Relaxed crystal structures

CuSc2Te2F4 (P4/mmm), relaxed in r2SCAN+rVV10:
{"group": "P4/mmm", "cell": {"a": 3.664, "c": 13.317}, "sites": [["Cu", "1a", 0, 0, 0], ["Sc", "2h", 0.5, 0.5, 0.3256], ["Te", "2g", 0, 0, 0.1806], ["F", "4i", 0, 0.5, 0.3872]]}

CuSc2Te2F4 (Amm2), relaxed in r2SCAN+rVV10:
{"group": "Amm2", "cell": {"a": 3.999, "b": 3.969, "c": 22.869}, "sites": [["Sc", "2a", 0, 0, 0.0605], ["Sc", "2b", 0.5, 0, 0.9325], ["F", "2b", 0.5, 0, 0.0356], ["F", "2a", 0, 0, 0.9593], ["F", "2a", 0, 0, 0.5449], ["F", "2b", 0.5, 0, 0.4456], ["Te", "2a", 0, 0, 0.1795], ["Te", "2b", 0.5, 0, 0.814], ["Cu", "2b", 0.5, 0, 0.2467]]}

CuSc2Te2F4 (I4mm), relaxed in r2SCAN+rVV10:
{"group": "I4mm", "cell": {"a": 4.01, "c": 46.112}, "sites": [["Sc", "2a", 0, 0, 0], ["Sc", "2a", 0, 0, 0.0873], ["Sc", "2a", 0, 0, 0.9128], ["F", "2a", 0, 0, 0.0443], ["F", "2a", 0, 0, 0.9569], ["F", "4b", 0, 0.5, 0.0011], ["F", "4b", 0, 0.5, 0.088], ["F", "4b", 0, 0.5, 0.9146], ["Te", "2a", 0, 0, 0.1523], ["Cu", "4b", 0, 0.5, 0.1874], ["Te", "2a", 0, 0, 0.7224], ["Sc", "2a", 0, 0, 0.7899], ["Te", "2a", 0, 0, 0.2797], ["Te", "2a", 0, 0, 0.8496]]}

CuSc2Te2F4 (Pmm2), relaxed in r2SCAN+rVV10:
{"group": "Pmm2", "cell": {"a": 4.024, "b": 4.025, "c": 34.101}, "sites": [["Sc", "1a", 0, 0, 0], ["Sc", "1a", 0, 0, 0.1179], ["Sc", "1a", 0, 0, 0.2358], ["Sc", "1a", 0, 0, 0.3537], ["F", "1a", 0, 0, 0.0585], ["F", "1a", 0, 0, 0.1765], ["F", "1a", 0, 0, 0.2944], ["F", "1a", 0, 0, 0.4125], ["F", "1b", 0, 0.5, -0.0002], ["F", "1c", 0.5, 0, -0.0002], ["F", "1b", 0, 0.5, 0.1172], ["F", "1c", 0.5, 0, 0.1172], ["F", "1b", 0, 0.5, 0.2352], ["F", "1c", 0.5, 0, 0.2352], ["F", "1b", 0, 0.5, 0.3532], ["F", "1c", 0.5, 0, 0.3532], ["Sc", "1a", 0, 0, 0.4717], ["Te", "1d", 0.5, 0.5, 0.4731], ["Te", "1a", 0, 0, 0.558], ["Cu", "1b", 0, 0.5, 0.6021], ["Te", "1d", 0.5, 0.5, 0.6465], ["Sc", "1d", 0.5, 0.5, 0.7296], ["Te", "1a", 0, 0, 0.7359], ["Te", "1d", 0.5, 0.5, 0.8182], ["Cu", "1b", 0, 0.5, 0.8653], ["Cu", "1c", 0.5, 0, 0.8653], ["Te", "1a", 0, 0, 0.9127]]}

CuSc2Te2F4 (P4mm), relaxed in r2SCAN+rVV10:
{"group": "P4mm", "cell": {"a": 4.044, "c": 66.325}, "sites": [["Sc", "1a", 0, 0, 0], ["Sc", "1a", 0, 0, 0.0606], ["Sc", "1a", 0, 0, 0.1212], ["Sc", "1a", 0, 0, 0.1818], ["Sc", "1a", 0, 0, 0.2424], ["Sc", "1a", 0, 0, 0.303], ["Sc", "1a", 0, 0, 0.3636], ["Sc", "1a", 0, 0, 0.4241], ["F", "1a", 0, 0, 0.0302], ["F", "1a", 0, 0, 0.0908], ["F", "1a", 0, 0, 0.1514], ["F", "1a", 0, 0, 0.212], ["F", "1a", 0, 0, 0.2726], ["F", "1a", 0, 0, 0.3332], ["F", "1a", 0, 0, 0.3938], ["F", "1a", 0, 0, 0.4545], ["F", "2c", 0.5, 0, 0.0001], ["F", "2c", 0.5, 0, 0.0605], ["F", "2c", 0.5, 0, 0.1211], ["F", "2c", 0.5, 0, 0.1817], ["F", "2c", 0.5, 0, 0.2423], ["F", "2c", 0.5, 0, 0.3029], ["F", "2c", 0.5, 0, 0.3635], ["F", "2c", 0.5, 0, 0.4241], ["Sc", "1a", 0, 0, 0.4846], ["Te", "1b", 0.5, 0.5, 0.487], ["Te", "1a", 0, 0, 0.5297], ["Cu", "2c", 0.5, 0, 0.5537], ["Te", "1b", 0.5, 0.5, 0.578], ["Sc", "1b", 0.5, 0.5, 0.6214], ["Te", "1a", 0, 0, 0.6215], ["Te", "1b", 0.5, 0.5, 0.6683], ["Te", "1a", 0, 0, 0.6804], ["Sc", "1a", 0, 0, 0.7272], ["Te", "1b", 0.5, 0.5, 0.7272], ["Te", "1a", 0, 0, 0.7707], ["Cu", "2c", 0.5, 0, 0.7949], ["Te", "1b", 0.5, 0.5, 0.819], ["Sc", "1b", 0.5, 0.5, 0.863], ["Te", "1a", 0, 0, 0.863], ["Te", "1b", 0.5, 0.5, 0.9072], ["Cu", "2c", 0.5, 0, 0.9312], ["Te", "1a", 0, 0, 0.9554]]}

CuSc2Te2F4 (C2/m), relaxed in r2SCAN+rVV10:
{"group": "C2/m", "cell": {"a": 89.198, "b": 4.026, "c": 8.022, "beta": 92.59}, "sites": [["Sc", "2a", 0, 0, 0], ["Sc", "2c", 0, 0, 0.5], ["F", "2b", 0, 0.5, 0], ["F", "2d", 0, 0.5, 0.5], ["F", "4i", -0.0026, 0, 0.2487], ["F", "4i", 0.0224, 0, 0.0406], ["F", "4i", 0.0224, 0, 0.4819], ["Sc", "4i", 0.0448, 0, 0.0226], ["Sc", "4i", 0.0448, 0, 0.5225], ["F", "4i", 0.5448, 0, 0.0223], ["F", "4i", 0.5448, 0, 0.5227], ["F", "4i", 0.0474, 0, 0.2738], ["F", "4i", 0.0423, 0, 0.7713], ["F", "4i", 0.0672, 0, 0.0063], ["F", "4i", 0.0672, 0, 0.5613], ["Sc", "4i", 0.0897, 0, 0.0449], ["Sc", "4i", 0.0897, 0, 0.5452], ["F", "4i", 0.5897, 0, 0.0466], ["F", "4i", 0.5897, 0, 0.5437], ["F", "4i", 0.0874, 0, 0.2939], ["F", "4i", 0.0919, 0, 0.7962], ["F", "4i", 0.1121, 0, 0.0817], ["F", "4i", 0.1121, 0, 0.5311], ["Sc", "4i", 0.1348, 0, 0.0616], ["Sc", "4i", 0.1348, 0, 0.5742], ["Te", "4i", 0.6334, 0, 0.3171], ["Te", "4i", 0.6296, 0, 0.8152], ["Te", "4i", 0.1669, 0, 0.0771], ["Te", "4i", 0.1668, 0, 0.5906], ["Sc", "4i", 0.6663, 0, 0.3336], ["Te", "4i", 0.6996, 0, 0.3494], ["Te", "4i", 0.6984, 0, 0.8477], ["Cu", "4i", 0.7172, 0, 0.0997], ["Cu", "4i", 0.7173, 0, 0.6159], ["Cu", "4i", 0.2176, 0, 0.3583], ["Cu", "4i", 0.2167, 0, 0.8577], ["Te", "4i", 0.2356, 0, 0.1162], ["Te", "4i", 0.2357, 0, 0.618]]}

CuSc2Te2F4 (Pmm2), relaxed in r2SCAN+rVV10:
{"group": "Pmm2", "cell": {"a": 8.027, "b": 4.02, "c": 39.877}, "sites": [["Sc", "2e", 0.2499, 0, 0], ["Sc", "2e", 0.2499, 0, 0.1005], ["Sc", "2e", 0.2503, 0, 0.8995], ["Sc", "2e", 0.2505, 0, 0.2011], ["Sc", "2e", 0.2497, 0, 0.7988], ["F", "2f", 0.2501, 0.5, -0.0003], ["F", "2f", 0.2506, 0.5, 0.1001], ["F", "2f", 0.2492, 0.5, 0.8992], ["F", "2f", 0.2484, 0.5, 0.2008], ["F", "2f", 0.2516, 0.5, 0.7989], ["F", "1a", 0, 0, -0.0049], ["F", "1c", 0.5, 0, 1.0042], ["F", "1a", 0, 0, 0.1044], ["F", "1c", 0.5, 0, 0.096], ["F", "1a", 0, 0, 0.9028], ["F", "1c", 0.5, 0, 0.8954], ["F", "1a", 0, 0, 0.1975], ["F", "1c", 0.5, 0, 0.2028], ["F", "1a", 0, 0, 0.7971], ["F", "1c", 0.5, 0, 0.8004], ["F", "2e", 0.2274, 0, 0.05], ["F", "2e", 0.2714, 0, 0.9496], ["F", "2e", 0.2681, 0, 0.1506], ["F", "2e", 0.2358, 0, 0.8489], ["Te", "2e", 0.2285, 0, 0.2753], ["Te", "2e", 0.2494, 0, 0.7242], ["Cu", "2f", 0.2583, 0.5, 0.3141], ["Cu", "1c", 0.5, 0, 0.3133], ["Cu", "2f", 0.2404, 0.5, 0.6833], ["Cu", "1a", 0, 0, 0.6821], ["Cu", "1c", 0.5, 0, 0.6841], ["Te", "1b", 0, 0.5, 0.3518], ["Te", "1d", 0.5, 0.5, 0.3554], ["Te", "1b", 0, 0.5, 0.641], ["Te", "1d", 0.5, 0.5, 0.644], ["Te", "2e", 0.2565, 0, 0.4259], ["Te", "2e", 0.2453, 0, 0.5697], ["Sc", "1b", 0, 0.5, 0.4246], ["Sc", "1d", 0.5, 0.5, 0.5691], ["Sc", "2e", 0.2498, 0, 0.4977], ["Te", "1b", 0, 0.5, 0.5003], ["Te", "1d", 0.5, 0.5, 0.4944]]}

CuSc2Te2F4 (C2/m), relaxed in r2SCAN+rVV10:
{"group": "C2/m", "cell": {"a": 89.327, "b": 5.69, "c": 5.687, "beta": 90.01}, "sites": [["Sc", "2a", 0, 0, 0], ["Sc", "2d", 0, 0.5, 0.5], ["F", "8j", -0.0015, 0.25, 0.25], ["F", "4i", 0.0224, 0, 0.0324], ["F", "4i", 0.5224, 0, 0.4677], ["Sc", "4i", 0.0448, 0, 0.0004], ["Sc", "4i", 0.5448, 0, 0.4997], ["F", "8j", 0.0461, 0.25, 0.2501], ["F", "8j", 0.0435, 0.25, 0.7501], ["F", "4i", 0.0673, 0, 0.9756], ["F", "4i", 0.5673, 0, 0.5246], ["Sc", "4i", 0.0897, 0, -0.0002], ["Sc", "4i", 0.5897, 0, 0.5011], ["F", "8j", 0.089, 0.2504, 0.2501], ["F", "8j", 0.0906, 0.2509, 0.7513], ["F", "4i", 0.1123, 0, 0.0097], ["F", "4i", 0.6123, 0, 0.4901], ["Sc", "4i", 0.1349, 0, 0.0031], ["Sc", "4i", 0.6349, 0, 0.5007], ["Te", "4i", 0.6337, 0, 0.0001], ["Te", "4i", 0.1317, 0, 0.5039], ["Te", "4i", 0.1673, 0, 0.002], ["Te", "4i", 0.6673, 0, 0.5002], ["Sc", "4i", 0.6672, 0, 0.0001], ["Te", "4i", 0.7002, 0, 0.0001], ["Te", "4i", 0.1983, 0, 0.5003], ["Cu", "8j", 0.2174, 0.2401, 0.2604], ["Cu", "8j", 0.2174, 0.2403, 0.74], ["Te", "4i", 0.2357, 0, 0.0002], ["Te", "4i", 0.7357, 0, 0.5001]]}

CuSc2Te2F4 (Cmcm), relaxed in r2SCAN+rVV10:
{"group": "Cmcm", "cell": {"a": 4.027, "b": 88.42, "c": 7.977}, "sites": [["Cu", "4c", 0, 0.1868, 0.25], ["Cu", "4c", 0, 0.8122, 0.25], ["Cu", "8f", 0, 0.3128, 0.0061], ["Sc", "4a", 0, 0, 0], ["Sc", "4c", 0, 0.7398, 0.25], ["Sc", "8f", 0, 0.045, 0.0001], ["Sc", "8f", 0, 0.09, 0.5002], ["Sc", "8f", 0, 0.135, 0.003], ["Te", "4c", 0, 0.2937, 0.25], ["Te", "4c", 0, 0.3662, 0.25], ["Te", "4c", 0, 0.6398, 0.25], ["Te", "4c", 0, 0.7052, 0.25], ["Te", "8f", 0, 0.1689, 0.5051], ["Te", "8f", 0, 0.2339, 0.5057], ["F", "4b", 0, 0.5, 0], ["F", "4c", 0, 0.0483, 0.25], ["F", "4c", 0, 0.0868, 0.25], ["F", "4c", 0, 0.9069, 0.25], ["F", "4c", 0, 0.9583, 0.25], ["F", "4c", 0, 0.9966, 0.25], ["F", "8f", 0, 0.0225, 0.0378], ["F", "8f", 0, 0.0675, 0.5366], ["F", "8f", 0, 0.1126, 0.0341], ["F", "8f", 0, 0.41, 0.5008], ["F", "8f", 0, 0.455, 0.0001]]}

Sc2Te3 (C2/m), no spin, relaxed in r2SCAN+rVV10:
{"group": "C2/m", "cell": {"a": 17.784, "b": 4.12, "c": 8.4, "beta": 103.97}, "sites": [["Sc", "2a", 0, 0, 0], ["Sc", "2c", 0, 0, 0.5], ["Te", "4i", 0.4943, 0, 0.2493], ["Sc", "4i", 0.6672, 0, 0.3231], ["Te", "4i", 0.1645, 0, 0.084], ["Te", "4i", 0.1648, 0, 0.5757]]}

CuSc2Te2F4 (P21/c), relaxed in r2SCAN+rVV10:
{"group": "P2_1/c", "cell": {"a": 46.715, "b": 4.019, "c": 7.925, "beta": 93}, "sites": [["Cu", "4e", 0.0004, 0.2481, 0.3751], ["Cu", "4e", 0.4561, 0.0009, 0.6701], ["Sc", "4e", 0.0987, 0.7447, 0.4057], ["Sc", "4e", 0.185, 0.734, 0.4325], ["Sc", "4e", 0.2712, 0.7032, 0.4584], ["Sc", "4e", 0.3673, 0.0069, 0.3205], ["Te", "4e", 0.0348, 0.7478, 0.3858], ["Te", "4e", 0.3328, 0.5168, 0.4865], ["Te", "4e", 0.401, 0.5032, 0.1534], ["Te", "4e", 0.4703, 0.5004, 0.4914], ["F", "4e", 0.0983, 0.75, 0.1556], ["F", "4e", 0.0984, 0.2449, 0.4056], ["F", "4e", 0.1415, 0.7363, 0.419], ["F", "4e", 0.1841, 0.2348, 0.4322], ["F", "4e", 0.1844, 0.75, 0.6823], ["F", "4e", 0.2278, 0.7083, 0.4457], ["F", "4e", 0.2669, 0.2065, 0.4566], ["F", "4e", 0.2724, 0.7477, 0.2089]]}

CuSc2Te2F4 (I41/amd), relaxed in r2SCAN+rVV10:
{"group": "I4_1/amd", "origin": 1, "cell": {"a": 3.951, "c": 42.873}, "sites": [["Cu", "4a", 0, 0, 0], ["Te", "8e", 0, 0, 0.2872], ["Sc", "8e", 0, 0, 0.5895], ["F", "8e", 0, 0, 0.3592], ["F", "8e", 0, 0, 0.8441]]}

CuSc2Te2F4 (Pmma), relaxed in r2SCAN:
{"group": "Pmma", "cell": {"a": 3.993, "b": 3.993, "c": 42.257}, "sites": [["Cu", "2e", 0.25, 0, 0.1254], ["Cu", "2f", 0.25, 0.5, 0.8012], ["Sc", "2e", 0.25, 0, 0.2882], ["Sc", "2e", 0.25, 0, 0.5359], ["Sc", "2f", 0.25, 0.5, 0.3601], ["Sc", "2f", 0.25, 0.5, 0.9641], ["Te", "2e", 0.25, 0, 0.4121], ["Te", "2e", 0.25, 0, 0.8379], ["Te", "2f", 0.25, 0.5, 0.0887], ["Te", "2f", 0.25, 0.5, 0.2355], ["F", "2e", 0.25, 0, 0.3399], ["F", "2e", 0.25, 0, 0.4843], ["F", "2e", 0.25, 0, 0.7079], ["F", "2e", 0.25, 0, 0.968], ["F", "2f", 0.25, 0.5, 0.016], ["F", "2f", 0.25, 0.5, 0.3083], ["F", "2f", 0.25, 0.5, 0.532], ["F", "2f", 0.25, 0.5, 0.6439]]}
